Relaxed crystal structures

V2P2O7 (C2/m), relaxed in r2SCAN:
{"group": "C2/m", "cell": {"a": 6.546, "b": 8.403, "c": 4.534, "beta": 100.85}, "sites": [["V", "4h", 0, 0.3159, 0.5], ["P", "4i", 0.2194, 0, 0.9096], ["O", "2a", 0, 0, 0], ["O", "4i", 0.3699, 0, 0.2102], ["O", "8j", 0.2319, 0.1512, 0.7281]]}

V4O3(PO4)2 (P-1), relaxed in r2SCAN:
{"group": "P-1", "cell": {"a": 6.335, "b": 6.34, "c": 5.024, "alpha": 105.95, "beta": 98.98, "gamma": 108.14}, "sites": [["V", "2i", 0.7636, 0.046, 0.1144], ["V", "2i", 0.3692, 0.7445, 0.3387], ["P", "2i", 0.1838, 0.3892, 0.6666], ["O", "1a", 0, 0, 0], ["O", "2i", 0.4755, 0.0514, 0.2632], ["O", "2i", 0.2711, 0.4554, 0.4246], ["O", "2i", 0.9281, 0.2195, 0.5523], ["O", "2i", 0.2041, 0.6137, 0.911], ["O", "2i", 0.3313, 0.2657, 0.786]]}

V5O4(PO4)2 (P-1), relaxed in r2SCAN:
{"group": "P-1", "cell": {"a": 4.976, "b": 6.308, "c": 6.919, "alpha": 110.77, "beta": 91.55, "gamma": 104.71}, "sites": [["V", "2i", 0.7365, 0.7251, 0.2097], ["V", "2i", 0.6878, 0.0034, 0.6619], ["V", "1h", 0.5, 0.5, 0.5], ["P", "2i", 0.9005, 0.2466, 0.176], ["O", "1e", 0.5, 0.5, 0], ["O", "1b", 0, 0, 0.5], ["O", "2i", 0.5504, 0.2444, 0.5964], ["O", "2i", 0.9186, 0.232, 0.9496], ["O", "2i", 0.6774, 0.0288, 0.1809], ["O", "2i", 0.1941, 0.2575, 0.2657], ["O", "2i", 0.8172, 0.4694, 0.3048]]}

V5O4(PO4)2 (P-1), relaxed in r2SCAN:
{"group": "P-1", "cell": {"a": 5.075, "b": 4.848, "c": 8.639, "alpha": 106.27, "beta": 89.84, "gamma": 80.43}, "sites": [["V", "2i", 0.7579, 0.4535, 0.2276], ["V", "2i", 0.2315, 0.4985, 0.4153], ["V", "1f", 0.5, 0, 0.5], ["P", "2i", 0.1794, 0.8519, 0.1498], ["O", "2i", 0.118, 0.1891, 0.2179], ["O", "2i", 0.9256, 0.7259, 0.1443], ["O", "2i", 0.3286, 0.7611, 0.9864], ["O", "2i", 0.3718, 0.7425, 0.2757], ["O", "2i", 0.6027, 0.2712, 0.3792], ["O", "2i", 0.8494, 0.7221, 0.4389]]}

V2O(PO4) (P-1), relaxed in r2SCAN:
{"group": "P-1", "cell": {"a": 4.946, "b": 5.626, "c": 6.339, "alpha": 78.09, "beta": 104.21, "gamma": 106.69}, "sites": [["V", "2i", 0.2418, 0.7399, 0.3972], ["V", "2i", 0.5978, 0.6101, 0.1996], ["P", "2i", 0.0465, 0.7948, 0.8481], ["O", "1f", 0.5, 0, 0.5], ["O", "1h", 0.5, 0.5, 0.5], ["O", "2i", 0.7426, 0.6931, 0.898], ["O", "2i", 0.0817, 0.0644, 0.7261], ["O", "2i", 0.2723, 0.7939, 0.0649], ["O", "2i", 0.0946, 0.62, 0.7015]]}

V5O4(PO4)2 (P1), relaxed in r2SCAN:
{"group": "P1", "cell": {"a": 4.976, "b": 6.312, "c": 6.918, "alpha": 110.92, "beta": 91.47, "gamma": 104.32}, "sites": [["V", "1a", 0.7365, 0.7251, 0.2097], ["V", "1a", 0.2706, 0.2711, 0.7905], ["V", "1a", 0.6882, 0.0015, 0.6621], ["V", "1a", 0.319, 0.9957, 0.3356], ["V", "1a", 0.497, 0.4902, 0.4971], ["P", "1a", 0.9016, 0.2445, 0.1741], ["P", "1a", 0.0997, 0.749, 0.8232], ["O", "1a", 0.5041, 0.498, -0.0005], ["O", "1a", 0.994, 0.0031, 0.5093], ["O", "1a", 0.5551, 0.237, 0.5938], ["O", "1a", 0.4517, 0.7525, 0.4061], ["O", "1a", 0.923, 0.2311, 0.9479], ["O", "1a", 0.0846, 0.7674, 0.0511], ["O", "1a", 0.6806, 0.0265, 0.1775], ["O", "1a", 0.3253, 0.9645, 0.8176], ["O", "1a", 0.1923, 0.2522, 0.2643], ["O", "1a", 0.807, 0.7403, 0.7339], ["O", "1a", 0.8174, 0.4672, 0.3032], ["O", "1a", 0.1821, 0.5248, 0.6955]]}
